Relaxed structures from a DFT study of an O vacancy near the interface of amorphous ZrO2 on amorphous Al2O3

They can include metastable forms and reference structures, such as a clean host or a free molecule. Learned potentials proposed many of the starting structures, and made any amorphous part.

A periodic cell (Al52O157Zr40, charge +1, net moment 1 μB), relaxed in r2SCAN:
249
Lattice="11 0 0 0 11 0 0 0 23.5601" pbc="T T T"
O 0.656 4.483 0.132
Al 3.203 7.117 0.112
Zr 10.982 6.532 0.203
Zr 4.545 2.229 0.424
Zr 1.052 9.457 0.396
O 9.55 3.078 0.518
O 3.675 5.382 0.527
O 7.077 7.285 0.461
O 2.251 0.138 0.574
Zr 8.061 1.782 0.818
O 10.066 8.283 1.077
Zr 8.021 8.936 1.077
Zr 4.455 9.96 1.059
O 1.638 7.535 1.265
O 8.608 10.937 1.335
O 4.344 7.746 1.414
O 7.386 4.985 1.602
O 0.803 1.928 1.666
O 6.29 9.838 1.766
Zr 5.298 5.754 1.877
O 4.299 1.042 1.985
O 4.944 3.643 2.006
O 10.186 5.846 2.123
Zr 10.973 3.787 2.174
O 0.724 9.807 2.398
O 6.921 1.583 2.566
O 3.296 9.845 2.715
Zr 2.057 0.584 2.769
O 1.588 4.306 3.078
Zr 10.606 8.051 3.082
O 8.47 8.95 3.126
Zr 2.956 7.91 3.287
Zr 8.249 5.329 3.419
O 3.911 6.112 3.374
O 6.617 6.697 3.373
Zr 7.393 10.782 3.519
Zr 5.173 2.359 3.594
O 9.471 3.596 3.586
O 1.224 7.061 3.918
O 3.297 1.566 4.12
O 9.088 0.735 4.168
O 6.919 3.892 4.223
O 9.362 6.95 4.402
O 0.981 0.74 4.478
O 6.019 9.537 4.464
Zr 2.652 4.96 4.618
O 4.394 3.875 4.719
Zr 7.434 7.932 4.876
Zr 8.36 2.486 5.034
O 10.878 8.957 4.981
O 6.528 1.371 5.098
O 3.421 8.366 5.187
Zr 10.406 10.84 5.523
O 1.8 3.375 5.65
O 8.431 9.709 5.628
O 7.508 5.954 5.696
Zr 2.363 1.397 5.993
Zr 5.814 4.734 6.004
Zr 10.898 7.144 6.078
O 1.601 5.91 6.161
Zr 4.773 9.445 6.174
O 4.185 0.419 6.296
O 10.036 1.941 6.287
O 10.191 5.168 6.302
O 4.163 5.902 6.439
O 7.715 3.442 6.724
O 6.507 8.299 6.672
O 1.331 10.849 6.778
O 4.885 3.239 7.221
Zr 0.746 4.12 7.223
Zr 5.774 1.405 7.505
Zr 8.492 5.241 7.543
O 1.103 8.081 7.458
O 9.363 7.34 7.633
Zr 7.833 9.682 7.581
O 9.953 10.447 7.581
O 7.803 0.797 7.678
Zr 2.892 6.905 7.67
O 1.589 2.323 7.936
O 5.842 10.342 7.948
O 6.435 5.288 7.992
O 3.76 8.749 7.987
Zr 9.581 1.598 8.275
O 10.031 3.725 8.435
O 1.551 5.461 8.544
Zr 0.786 9.877 8.461
O 3.989 0.995 8.876
Zr 5.132 4.191 9.071
O 6.186 2.389 9.288
O 4.121 6.059 9.425
O 0.041 0.735 9.545
O 8.442 9.298 9.498
O 8.647 5.593 9.571
Zr 4.342 10.06 9.566
Zr 2.293 1.791 9.804
O 3.244 3.651 9.78
Zr 9.517 7.457 9.906
O 2.221 10.428 9.864
O 8.977 2.175 10.144
O 0.104 8.717 10.053
O 5.83 8.517 10.159
O 2.336 7.433 10.304
Zr 2.16 5.356 10.482
Zr 9.672 4.06 10.611
O 0.877 3.729 10.678
O 5.862 10.973 10.709
O 5.639 4.039 11.113
O 10.725 6.07 11.102
Zr 4.526 7.285 11.071
Zr 7.334 9.644 11.18
Zr 5.718 1.898 11.257
Zr 10.232 0.871 11.493
O 3.779 1.633 11.499
O 3.73 9.135 11.481
O 8.521 7.859 11.591
Zr 1.604 8.975 11.57
O 1.352 1.472 11.795
O 8.252 0.383 11.963
O 8.314 4.477 12.129
O 3.299 5.894 12.187
O 6.234 6.59 12.172
O 10.224 2.765 12.278
Al 6.598 4.869 12.258
O 10.972 10.105 12.312
Al 0.933 3.192 12.412
Al 10.851 6.289 12.874
Al 2.811 1.238 12.953
O 6.487 2.093 13.102
Al 7.622 7.352 13.098
O 1.206 7.455 13.054
O 7.024 9.093 13.14
O 0.752 4.795 13.287
O 2.14 10.492 13.373
Al 8.156 1.374 13.556
O 2.227 2.865 13.664
O 9.192 6.334 13.689
Al 2.803 6.576 13.778
O 4.273 0.634 13.913
O 9.923 0.797 13.865
O 6.733 4.716 14.014
Al 8.496 4.574 14.092
O 3.593 8.194 14.09
Al 0.373 10.675 14.076
Al 3.599 9.979 14.353
O 8.735 2.86 14.489
O 4.457 5.963 14.595
O 7.187 0.421 14.736
Al 5.651 1.455 14.687
Al 6.946 9.678 14.801
Al 1.586 4.042 14.914
O 6.83 7.325 14.885
Al 4.98 7.606 15.112
O 0.904 1.12 15.249
Al 10.286 2.106 15.15
Al 5.481 4.738 15.212
O 2.104 5.784 15.318
O 5.115 3.044 15.41
O 5.27 9.481 15.396
O 10.829 9.619 15.384
O 10.902 3.817 15.568
O 8.289 9.134 15.811
O 2.978 10.508 15.925
O 8.483 5.256 15.956
Al 8.238 7.293 16.082
Al 2.257 1.147 16.383
O 9.611 1.201 16.523
O 2.3 3.015 16.46
O 10.04 7.063 16.461
Al 9.313 10.413 16.508
O 5.387 0.96 16.566
Al 10.293 5.204 16.622
Al 0.072 8.478 16.689
O 4.277 7.406 16.8
Al 2.591 6.501 16.94
O 5.863 4.939 17.003
Al 4.433 10.557 16.978
Al 5.424 2.621 17.152
O 7.224 2.868 17.373
Al 7.644 4.638 17.414
O 1.637 7.98 17.41
O 0.856 5.413 17.543
O 7.297 7.269 17.64
Al 8.402 1.628 17.693
O 10.32 9.705 17.808
O 7.931 10.944 17.782
O 3.157 0.71 17.931
Al 2.022 4.04 17.867
Al 5.554 7.757 17.985
O 9.571 4.447 18.125
O 3.27 5.309 18.126
O 5.395 9.55 18.175
O 4.551 3.167 18.604
Al 5.018 4.993 18.666
Al 6.894 10.198 18.946
Al 1.973 8.723 19
O 7.489 5.083 19.148
O 0.999 3.578 19.195
O 8.975 2.083 19.27
Al 10.93 5.126 19.314
O 5.348 6.674 19.339
Al 7.884 6.923 19.422
Al 10.596 10.411 19.406
Al 2.622 0.414 19.566
O 0.787 0.691 19.58
O 9.645 6.773 19.651
O 7.582 8.798 19.722
Al 8.679 3.83 19.765
O 0.494 8.992 19.929
O 6.605 0.425 20.232
O 1.016 6.261 20.184
O 2.977 7.914 20.157
O 2.677 1.985 20.387
Al 0.937 2.309 20.394
Al 3.936 3.201 20.448
O 5.27 4.502 20.49
O 9.366 10.845 20.552
Al 8.15 1.309 20.699
Al 10.862 7.531 20.663
O 3.704 10.547 20.705
O 10.09 4.249 20.765
O 7.694 3.056 21.03
Al 2.607 6.283 20.993
Al 5.655 6.097 21.237
O 7.239 6.901 21.183
O 2.891 4.494 21.28
Al 5.209 0.279 21.434
Al 3.92 8.808 21.42
O 4.975 2.215 21.541
Al 7.198 8.636 21.459
O 5.614 9.34 21.689
Al 6.261 3.471 21.869
O 4.249 6.954 21.93
O 0.359 2.4 22.074
O 10.974 8.029 22.346
Al 9.437 10.667 22.326
O 8.351 1.034 22.46
Al 10.251 3.848 22.569
O 6.291 5.076 22.649
O 1.888 6.325 22.648
O 8.367 9.292 22.579
O 9.347 5.496 22.964
O 3.046 8.909 23.044
O 0.007 10.953 23.03
Al 2.42 4.521 23.078
O 4.992 0.331 23.195
O 2.673 2.749 23.404
Al 1.184 1.516 23.493
O 6.478 2.681 23.496
Al 7.686 5.712 23.539

A periodic cell (Al52O157Zr40), relaxed in r2SCAN:
249
Lattice="11 0 0 0 11 0 0 0 23.5601" pbc="T T T"
O 0.699 4.505 0.127
Zr 0.014 6.551 0.137
Al 3.268 7.127 0.063
Zr 4.613 2.246 0.415
Zr 1.103 9.454 0.365
O 9.602 3.082 0.512
O 3.722 5.403 0.529
O 7.074 7.24 0.492
O 2.302 0.14 0.562
Zr 8.119 1.779 0.814
O 10.091 8.275 1.046
Zr 4.474 9.969 1.023
Zr 8.031 8.896 1.07
O 1.66 7.538 1.251
O 4.37 7.762 1.395
O 8.586 10.925 1.42
O 7.431 4.973 1.578
O 0.849 1.932 1.659
O 6.302 9.803 1.754
Zr 5.343 5.778 1.859
O 4.334 1.065 1.983
O 4.994 3.663 1.992
Zr -0.001 3.799 2.149
O 10.213 5.852 2.105
O 0.769 9.787 2.385
O 6.955 1.61 2.583
O 3.337 9.86 2.696
Zr 2.083 0.583 2.757
O 1.615 4.307 3.067
Zr 10.65 8.027 3.051
O 8.497 8.93 3.119
Zr 2.974 7.919 3.233
Zr 8.283 5.331 3.385
O 3.94 6.133 3.361
O 6.651 6.696 3.361
Zr 7.416 10.777 3.441
Zr 5.18 2.381 3.585
O 9.489 3.585 3.564
O 1.263 7.031 3.896
O 3.302 1.58 4.115
O 9.067 0.714 4.212
O 6.942 3.917 4.213
O 9.393 6.943 4.391
O 0.983 0.733 4.463
O 6.061 9.569 4.464
Zr 2.65 5.001 4.601
O 4.399 3.911 4.69
Zr 7.459 7.939 4.873
Zr 8.358 2.494 5.024
O 10.924 8.948 4.957
O 6.484 1.437 5.14
O 3.437 8.393 5.139
Zr 10.417 10.816 5.525
O 1.811 3.399 5.644
O 7.516 5.976 5.705
O 8.495 9.632 5.66
Zr 2.343 1.41 5.972
Zr 5.817 4.757 5.979
Zr 10.888 7.146 6.077
Zr 4.771 9.45 6.149
O 1.591 5.923 6.17
O 4.155 0.422 6.303
O 10.049 1.963 6.279
O 10.186 5.166 6.292
O 4.155 5.918 6.448
O 7.708 3.453 6.713
O 6.498 8.312 6.663
O 1.311 10.858 6.776
O 4.86 3.262 7.188
Zr 0.739 4.123 7.216
Zr 5.772 1.428 7.431
Zr 8.489 5.243 7.541
O 1.098 8.09 7.46
O 7.802 0.808 7.63
Zr 7.82 9.693 7.581
O 9.943 10.458 7.587
Zr 2.875 6.907 7.687
O 9.379 7.319 7.652
O 1.587 2.327 7.924
O 5.832 10.369 7.932
O 6.425 5.306 7.972
O 3.757 8.754 7.97
Zr 9.57 1.614 8.255
O 10.012 3.738 8.433
Zr 0.768 9.877 8.462
O 1.547 5.449 8.553
O 4.012 1.028 8.915
Zr 5.1 4.228 9.027
O 6.196 2.435 9.216
O 4.098 6.07 9.429
O 0.026 0.749 9.531
O 8.408 9.29 9.496
Zr 4.328 10.062 9.546
O 8.603 5.592 9.575
Zr 2.258 1.784 9.8
O 3.227 3.647 9.803
O 2.212 10.44 9.834
Zr 9.485 7.452 9.915
O 8.946 2.172 10.129
O 0.073 8.723 10.053
O 5.799 8.512 10.16
O 2.299 7.421 10.299
Zr 2.128 5.345 10.506
Zr 9.615 4.059 10.622
O 0.83 3.716 10.653
O 5.85 10.97 10.695
Zr 5.621 1.911 11.11
O 5.61 4.067 11.068
O 10.674 6.076 11.096
Zr 4.495 7.285 11.087
Zr 7.301 9.629 11.192
Zr 10.196 0.858 11.472
O 3.716 1.588 11.496
O 3.694 9.132 11.47
O 8.477 7.86 11.605
Zr 1.576 8.959 11.583
O 1.294 1.443 11.781
O 8.226 0.352 11.945
O 8.261 4.471 12.142
O 3.266 5.923 12.21
O 6.192 6.582 12.205
O 10.181 2.741 12.28
Al 6.541 4.85 12.276
O 10.944 10.104 12.304
Al 0.889 3.186 12.385
Al 2.732 1.228 12.949
O 6.452 2.105 12.95
Al 10.795 6.293 12.875
O 1.156 7.468 13.036
Al 7.574 7.358 13.125
O 0.702 4.8 13.223
O 6.974 9.107 13.167
O 2.107 10.458 13.412
Al 8.111 1.354 13.522
O 2.224 2.909 13.562
O 9.129 6.326 13.688
Al 2.766 6.585 13.822
O 4.198 0.657 13.929
O 9.821 0.751 13.864
O 6.645 4.652 14.037
Al 8.427 4.568 14.135
O 3.574 8.187 14.149
Al 0.309 10.664 14.065
Al 5.615 1.535 14.436
Al 3.549 9.992 14.45
O 8.653 2.835 14.462
O 7.035 0.473 14.719
O 4.401 5.88 14.659
Al 6.872 9.706 14.831
Al 1.546 4.075 14.87
O 6.79 7.323 14.907
O 0.866 1.173 15.082
Al 10.228 2.12 15.099
Al 4.934 7.535 15.186
Al 5.429 4.646 15.297
O 1.976 5.82 15.279
O 5.203 9.503 15.446
O 10.809 9.636 15.409
O 5.223 2.871 15.531
O 10.843 3.827 15.499
O 8.228 9.178 15.825
O 8.434 5.219 15.967
O 2.994 10.653 16.031
Al 8.208 7.314 16.095
Al 2.187 1.268 16.24
O 2.39 3.132 16.185
O 9.984 7.087 16.392
O 9.628 1.212 16.502
Al 9.323 10.411 16.538
Al 10.245 5.193 16.611
Al 0.068 8.458 16.711
O 4.349 7.386 16.853
Al 2.254 6.278 17.031
O 5.859 4.889 17.061
Al 4.434 10.277 17.084
O 5.271 0.768 17.245
Al 5.491 2.442 17.288
O 1.654 7.968 17.356
O 7.237 2.841 17.513
Al 7.649 4.64 17.496
O 0.706 5.524 17.549
Al 8.487 1.639 17.743
O 7.352 7.181 17.681
O 10.321 9.69 17.825
O 7.996 10.96 17.804
O 2.48 1.465 17.942
Al 2.535 3.344 17.965
Al 5.615 7.641 18.022
O 9.572 4.354 18.097
O 3.188 5.162 18.067
O 5.522 9.383 18.239
O 4.389 3.138 18.57
Al 4.894 4.972 18.628
Al 2.206 8.883 18.841
Al 6.931 10.201 18.939
O 1.154 3.528 19.114
Al 0.136 5.037 19.214
O 7.601 5.099 19.237
O 9.086 2.047 19.317
Al 2.612 0.432 19.443
O 5.306 6.578 19.363
Al 10.667 10.364 19.43
Al 8.007 6.927 19.459
O 0.776 0.662 19.747
O 9.736 6.817 19.653
O 7.657 8.802 19.726
Al 8.796 3.822 19.769
O 0.667 8.986 19.839
O 3.033 7.941 20.112
O 1.111 6.205 20.173
O 6.675 0.419 20.263
Al 0.966 2.314 20.392
O 5.324 4.412 20.433
O 2.715 1.964 20.463
Al 3.943 3.185 20.568
Al 0.021 7.542 20.57
O 9.4 10.768 20.566
Al 8.236 1.273 20.719
O 10.246 4.204 20.726
O 3.75 10.603 20.709
Al 2.682 6.315 20.967
O 7.819 3.041 21.065
Al 5.689 6.058 21.17
O 7.256 6.91 21.188
O 2.965 4.515 21.322
Al 5.253 0.273 21.432
Al 7.226 8.646 21.436
Al 3.947 8.853 21.36
O 5.041 2.207 21.582
O 5.646 9.344 21.698
Al 6.348 3.448 21.839
O 4.296 6.947 21.909
O 0.418 2.401 22.102
O 0.038 8.053 22.288
Al 9.492 10.608 22.317
O 8.426 0.992 22.489
Al 10.313 3.839 22.545
O 6.324 5.052 22.602
O 1.934 6.345 22.634
O 8.379 9.27 22.606
O 9.38 5.483 22.929
O 3.089 8.918 23.021
Al 2.464 4.544 23.089
O 0.028 10.944 23.069
O 5.073 0.343 23.209
O 2.735 2.771 23.423
Al 1.246 1.524 23.484
O 6.559 2.687 23.498
Al 7.711 5.694 23.498

A periodic cell (Al52O157Zr40, charge +1, net moment 1 μB), relaxed in r2SCAN:
249
Lattice="11 0 0 0 11 0 0 0 23.5601" pbc="T T T"
Al 3.209 7.15 0.106
O 0.674 4.509 0.154
Zr 10.971 6.548 0.172
Zr 4.595 2.244 0.431
Zr 1.054 9.468 0.401
O 3.687 5.428 0.545
O 7.051 7.252 0.46
O 2.266 0.143 0.584
O 9.575 3.084 0.56
Zr 8.103 1.766 0.836
O 10.059 8.282 1.062
Zr 7.997 8.91 1.087
Zr 4.447 9.981 1.054
O 1.629 7.546 1.261
O 4.34 7.783 1.408
O 8.601 10.913 1.372
O 7.398 4.983 1.573
O 0.834 1.942 1.684
O 6.283 9.838 1.76
Zr 5.317 5.785 1.872
O 4.325 1.055 1.984
O 4.972 3.662 1.995
O 10.173 5.85 2.103
Zr 10.988 3.802 2.186
O 0.724 9.808 2.405
O 6.936 1.59 2.568
O 3.299 9.862 2.72
Zr 2.069 0.595 2.784
O 1.607 4.329 3.081
Zr 10.61 8.051 3.071
O 8.469 8.937 3.126
Zr 2.951 7.924 3.278
Zr 8.257 5.329 3.39
O 3.922 6.136 3.372
O 6.631 6.703 3.357
Zr 7.399 10.778 3.51
Zr 5.187 2.375 3.591
O 9.483 3.605 3.593
O 1.222 7.06 3.919
O 3.309 1.578 4.123
O 9.089 0.737 4.168
O 6.926 3.898 4.211
O 9.367 6.942 4.394
O 0.987 0.75 4.482
O 6.022 9.533 4.46
Zr 2.664 4.98 4.623
O 4.402 3.893 4.707
Zr 7.44 7.93 4.875
Zr 8.361 2.492 5.027
O 10.877 8.957 4.974
O 6.52 1.382 5.098
O 3.414 8.377 5.176
Zr 10.41 10.839 5.515
O 1.813 3.383 5.649
O 8.431 9.707 5.618
O 7.501 5.958 5.696
Zr 2.368 1.403 5.997
Zr 5.813 4.739 6.003
Zr 10.898 7.138 6.066
O 1.598 5.911 6.17
Zr 4.77 9.438 6.168
O 4.182 0.412 6.293
O 10.038 1.948 6.279
O 10.19 5.165 6.296
O 4.158 5.904 6.446
O 7.704 3.442 6.715
O 6.506 8.298 6.669
O 1.332 10.849 6.773
O 4.867 3.235 7.211
Zr 0.743 4.115 7.218
Zr 5.769 1.403 7.484
Zr 8.489 5.236 7.534
O 1.097 8.075 7.458
O 9.36 7.333 7.623
Zr 7.829 9.685 7.57
O 9.95 10.447 7.567
O 7.8 0.799 7.658
Zr 2.879 6.898 7.691
O 1.589 2.318 7.931
O 5.838 10.343 7.943
O 6.427 5.278 7.992
O 3.758 8.743 7.986
Zr 9.576 1.597 8.261
O 10.02 3.72 8.424
Zr 0.78 9.873 8.451
O 1.555 5.436 8.552
O 3.986 0.994 8.877
Zr 5.115 4.183 9.06
O 6.181 2.388 9.269
O 4.112 6.042 9.429
O 0.032 0.729 9.532
O 8.443 9.296 9.482
O 8.637 5.584 9.56
Zr 4.333 10.054 9.562
Zr 2.277 1.776 9.803
O 3.235 3.632 9.817
Zr 9.515 7.445 9.885
O 2.214 10.419 9.853
O 0.096 8.715 10.042
O 8.965 2.166 10.13
O 5.821 8.509 10.153
O 2.32 7.417 10.277
Zr 2.137 5.342 10.502
Zr 9.653 4.049 10.601
O 0.849 3.703 10.65
O 5.861 10.96 10.693
O 5.624 4.03 11.104
O 10.723 6.065 11.077
Zr 4.518 7.269 11.064
Zr 5.687 1.886 11.223
Zr 7.33 9.627 11.157
Zr 10.21 0.858 11.475
O 3.764 1.561 11.506
O 3.711 9.113 11.483
O 8.513 7.835 11.565
Zr 1.589 8.954 11.556
O 1.326 1.44 11.782
O 8.229 0.374 11.945
O 8.296 4.457 12.12
O 3.286 5.926 12.201
O 6.225 6.578 12.167
O 10.205 2.741 12.276
Al 6.582 4.855 12.254
O 10.953 10.093 12.299
Al 0.912 3.179 12.386
Al 10.837 6.282 12.854
Al 2.769 1.231 12.956
O 1.186 7.46 13.037
O 6.447 2.067 13.075
Al 7.624 7.329 13.081
O 7.053 9.077 13.12
O 0.736 4.791 13.23
O 2.108 10.463 13.414
Al 8.126 1.36 13.539
O 2.231 2.886 13.584
O 9.177 6.314 13.669
Al 2.783 6.588 13.806
O 9.867 0.765 13.862
O 4.195 0.643 13.992
O 6.721 4.719 14.011
Al 8.484 4.563 14.097
Al 0.326 10.656 14.054
O 3.57 8.197 14.165
Al 3.525 9.975 14.418
O 8.698 2.842 14.476
O 4.44 5.932 14.618
O 7.141 0.414 14.729
Al 5.631 1.452 14.651
Al 6.986 9.658 14.765
Al 1.591 4.042 14.886
O 6.831 7.335 14.885
O 0.901 1.122 15.141
Al 10.269 2.109 15.112
Al 5.486 4.723 15.232
Al 4.968 7.56 15.157
O 2.037 5.789 15.282
O 5.207 3.009 15.429
O 5.301 9.485 15.354
O 10.826 9.631 15.403
O 10.89 3.813 15.521
O 8.278 9.152 15.838
O 8.466 5.232 15.968
Al 8.228 7.299 16.091
O 3.056 10.545 16.099
O 2.417 3.054 16.22
Al 2.239 1.194 16.274
O 10.006 7.084 16.399
O 9.645 1.206 16.513
Al 9.342 10.415 16.523
Al 10.276 5.197 16.597
O 5.352 0.937 16.676
Al 0.069 8.463 16.696
O 4.38 7.427 16.834
Al 4.685 10.36 16.822
O 5.873 4.869 17.049
Al 2.297 6.276 17.015
Al 5.508 2.606 17.16
O 1.66 7.98 17.376
O 7.264 2.851 17.46
Al 7.673 4.638 17.473
O 0.739 5.55 17.529
Al 8.482 1.635 17.725
O 7.336 7.216 17.669
O 10.345 9.709 17.828
O 7.976 10.96 17.798
O 2.594 1.345 17.989
Al 2.599 3.315 17.968
Al 5.614 7.726 18.019
O 9.613 4.375 18.11
O 3.219 5.164 18.067
O 5.489 9.529 18.181
O 4.421 3.113 18.53
Al 4.923 5.004 18.628
Al 2.031 8.761 18.93
Al 6.957 10.211 18.975
O 1.189 3.518 19.055
Al 0.174 5.025 19.165
O 7.589 5.082 19.21
O 9.058 2.052 19.306
O 5.329 6.633 19.349
Al 10.613 10.4 19.445
Al 7.943 6.909 19.457
Al 2.517 0.547 19.584
O 9.668 6.801 19.68
O 7.583 8.779 19.731
O 0.712 0.72 19.776
Al 8.815 3.832 19.761
O 0.572 8.994 19.909
O 3.007 7.948 20.117
O 6.638 0.455 20.24
O 1.079 6.236 20.155
Al 0.843 2.432 20.429
O 5.268 4.449 20.412
O 2.628 2.047 20.537
Al 3.903 3.229 20.609
Al 10.925 7.514 20.619
O 3.696 10.61 20.619
O 9.331 10.769 20.563
Al 8.206 1.301 20.721
O 10.335 4.09 20.701
Al 2.636 6.32 21.003
O 7.819 3.082 21.062
Al 5.648 6.068 21.187
O 7.224 6.895 21.2
Al 5.21 0.285 21.407
O 2.92 4.541 21.352
Al 3.91 8.845 21.383
Al 7.179 8.628 21.459
O 5.023 2.219 21.551
O 5.6 9.369 21.637
Al 6.34 3.44 21.853
O 4.256 6.963 21.905
O 0.38 2.388 22.166
O 10.958 8.023 22.311
Al 9.439 10.618 22.333
O 8.398 1.02 22.479
Al 10.29 3.822 22.599
O 6.279 5.044 22.602
O 8.325 9.281 22.604
O 1.89 6.361 22.652
O 9.351 5.45 22.899
O 3.05 8.931 23.017
O 10.997 10.922 23.049
Al 2.434 4.556 23.129
O 4.979 0.333 23.173
O 2.721 2.783 23.441
Al 1.234 1.532 23.519
O 6.535 2.664 23.489
Al 7.681 5.693 23.491

A periodic cell (Al52O157Zr40, charge +2), relaxed in r2SCAN:
249
Lattice="11 0 0 0 11 0 0 0 23.5601" pbc="T T T"
Al 3.198 7.132 0.13
O 0.665 4.476 0.152
Zr 10.995 6.516 0.28
Zr 4.557 2.213 0.393
Zr 1.068 9.47 0.384
O 9.533 3.082 0.509
O 3.674 5.396 0.52
O 7.088 7.285 0.461
O 2.29 0.134 0.586
Zr 8.071 1.758 0.788
O 8.845 10.884 0.903
O 10.061 8.26 1.109
Zr 8.028 8.948 1.052
Zr 4.486 9.966 1.076
O 1.668 7.537 1.262
O 4.37 7.766 1.407
O 0.811 1.913 1.648
O 7.386 4.985 1.591
O 6.361 9.929 1.761
Zr 5.305 5.763 1.874
O 4.347 1.034 1.971
O 4.954 3.635 1.977
O 10.167 5.801 2.127
Zr 10.986 3.756 2.186
O 0.736 9.822 2.393
O 6.999 1.513 2.554
O 3.319 9.846 2.731
Zr 2.077 0.586 2.767
O 1.594 4.312 3.073
Zr 10.581 8.12 3.108
O 8.469 9.018 3.11
Zr 2.946 7.917 3.308
Zr 8.266 5.32 3.396
O 3.9 6.118 3.359
O 6.617 6.688 3.364
Zr 5.201 2.356 3.553
O 9.484 3.591 3.598
Zr 7.329 10.749 3.668
O 1.187 7.109 3.916
O 9.091 0.73 4.143
O 3.327 1.557 4.108
O 6.921 3.861 4.192
O 9.34 6.967 4.385
O 0.995 0.748 4.472
O 5.952 9.458 4.467
Zr 2.677 4.939 4.62
O 4.409 3.854 4.691
Zr 7.416 7.896 4.883
Zr 8.369 2.481 5.012
O 10.833 8.979 5.007
O 6.529 1.327 5.082
O 3.384 8.325 5.227
Zr 10.406 10.873 5.513
O 1.812 3.36 5.639
O 8.349 9.757 5.592
O 7.505 5.926 5.674
Zr 2.384 1.388 5.992
Zr 5.821 4.697 5.991
O 1.594 5.896 6.133
Zr 10.895 7.136 6.064
Zr 4.752 9.408 6.208
O 4.19 0.383 6.29
O 10.029 1.943 6.277
O 10.184 5.167 6.29
O 4.155 5.861 6.413
O 7.706 3.428 6.702
O 6.508 8.266 6.681
O 1.334 10.85 6.77
O 4.879 3.212 7.205
Zr 0.739 4.106 7.202
O 1.096 8.068 7.444
Zr 5.761 1.381 7.516
Zr 8.488 5.23 7.532
Zr 2.885 6.885 7.638
O 9.34 7.347 7.607
Zr 7.827 9.666 7.578
O 9.942 10.439 7.554
O 7.79 0.784 7.683
O 1.585 2.316 7.922
O 6.43 5.27 7.973
O 3.751 8.724 8.001
O 5.838 10.314 7.952
Zr 9.565 1.592 8.271
O 10.022 3.716 8.418
Zr 0.775 9.869 8.444
O 1.548 5.449 8.519
O 3.981 0.978 8.86
Zr 5.123 4.179 9.057
O 6.176 2.377 9.283
O 4.113 6.049 9.401
O 0.026 0.722 9.53
O 8.446 9.304 9.494
O 8.646 5.59 9.554
Zr 4.334 10.051 9.573
Zr 2.283 1.784 9.791
O 3.239 3.64 9.761
Zr 9.512 7.453 9.893
O 2.21 10.417 9.854
O 0.102 8.706 10.034
O 8.968 2.171 10.134
O 5.831 8.51 10.154
O 2.329 7.418 10.305
Zr 2.155 5.347 10.461
Zr 9.671 4.056 10.596
O 0.873 3.718 10.66
O 5.854 10.967 10.707
Zr 4.524 7.271 11.048
O 5.637 4.037 11.097
O 10.725 6.061 11.087
Zr 7.331 9.642 11.173
Zr 5.712 1.894 11.254
Zr 10.22 0.863 11.482
O 3.769 1.627 11.477
Zr 1.598 8.969 11.55
O 3.727 9.123 11.47
O 8.519 7.852 11.575
O 1.342 1.462 11.78
O 8.24 0.386 11.958
O 8.313 4.478 12.114
Al 6.597 4.869 12.24
O 3.308 5.867 12.166
O 6.23 6.59 12.166
O 10.219 2.758 12.264
O 10.96 10.092 12.298
Al 0.93 3.181 12.395
Al 2.805 1.226 12.931
Al 10.855 6.278 12.859
O 1.214 7.439 13.046
O 6.482 2.095 13.096
Al 7.631 7.349 13.082
O 7.041 9.094 13.137
O 0.751 4.78 13.276
O 2.138 10.477 13.34
Al 8.15 1.376 13.552
O 2.227 2.849 13.649
O 9.2 6.329 13.68
Al 2.804 6.561 13.741
O 4.276 0.622 13.878
O 9.917 0.786 13.854
O 6.736 4.711 13.996
Al 8.499 4.568 14.067
O 3.607 8.177 14.06
Al 0.371 10.664 14.053
Al 3.605 9.966 14.303
O 8.742 2.858 14.48
O 4.457 5.953 14.592
O 7.177 0.436 14.747
Al 5.634 1.45 14.672
Al 6.966 9.691 14.792
Al 1.586 4.016 14.892
O 6.849 7.312 14.863
Al 10.291 2.093 15.133
Al 5.017 7.604 15.057
O 0.908 1.102 15.226
Al 5.487 4.725 15.191
O 2.111 5.757 15.296
O 5.118 3.035 15.399
O 5.284 9.476 15.367
O 10.845 9.614 15.377
O 10.916 3.799 15.565
O 8.303 9.134 15.806
O 8.489 5.248 15.94
O 2.982 10.48 15.875
Al 8.255 7.288 16.057
Al 2.239 1.085 16.385
O 9.63 1.195 16.514
O 2.302 2.96 16.487
O 10.052 7.06 16.459
Al 9.333 10.406 16.521
O 5.313 0.957 16.576
Al 10.286 5.189 16.6
Al 0.09 8.479 16.67
Al 2.715 6.509 16.826
O 4.321 7.415 16.752
Al 4.424 10.5 16.944
O 5.857 4.919 16.989
Al 5.417 2.619 17.143
O 7.22 2.851 17.379
Al 7.64 4.627 17.396
O 1.655 7.915 17.397
O 0.814 5.388 17.561
O 7.308 7.248 17.61
Al 8.424 1.629 17.683
O 10.357 9.703 17.82
O 7.948 10.945 17.767
Al 2.013 4.041 17.85
O 3.055 0.491 17.963
Al 5.579 7.753 17.959
O 9.555 4.432 18.111
O 3.263 5.333 18.083
O 5.403 9.534 18.146
O 4.517 3.166 18.59
Al 5.019 4.991 18.648
Al 6.894 10.194 18.91
O 7.484 5.079 19.128
Al 1.634 7.912 19.143
O 1.008 3.586 19.207
O 9.035 2.073 19.253
Al 10.919 5.115 19.274
O 5.357 6.671 19.309
Al 7.865 6.907 19.391
Al 10.596 10.38 19.46
Al 2.635 0.477 19.634
O 0.827 0.631 19.643
Al 8.689 3.827 19.742
O 9.635 6.748 19.665
O 7.594 8.789 19.668
O 0.464 8.92 19.945
O 1.061 6.408 20.065
O 3.025 7.918 20.127
O 6.606 0.423 20.186
O 2.666 2.03 20.405
Al 0.908 2.305 20.397
Al 3.944 3.221 20.447
O 5.261 4.51 20.471
O 9.388 10.835 20.627
Al 8.179 1.281 20.657
O 3.689 10.543 20.68
O 10.106 4.286 20.751
Al 10.705 7.549 20.784
O 7.686 3.05 20.962
Al 2.684 6.289 21.05
Al 5.677 6.092 21.223
O 7.243 6.907 21.151
O 2.882 4.509 21.273
Al 5.229 0.268 21.404
Al 7.206 8.646 21.404
Al 3.923 8.823 21.4
O 4.982 2.213 21.524
O 5.619 9.346 21.628
Al 6.287 3.456 21.853
O 4.265 6.95 21.919
O 0.353 2.425 22.075
O 8.278 1.093 22.403
O 10.981 8.02 22.414
O 8.378 9.235 22.528
Al 9.372 10.72 22.523
Al 10.255 3.861 22.573
O 6.322 5.069 22.618
O 1.875 6.322 22.634
O 9.367 5.513 22.954
O 3.053 8.905 23.024
O 0.089 10.961 22.957
Al 2.419 4.516 23.089
O 4.992 0.309 23.167
O 2.683 2.744 23.386
Al 1.195 1.497 23.473
O 6.487 2.685 23.489
Al 7.699 5.715 23.532
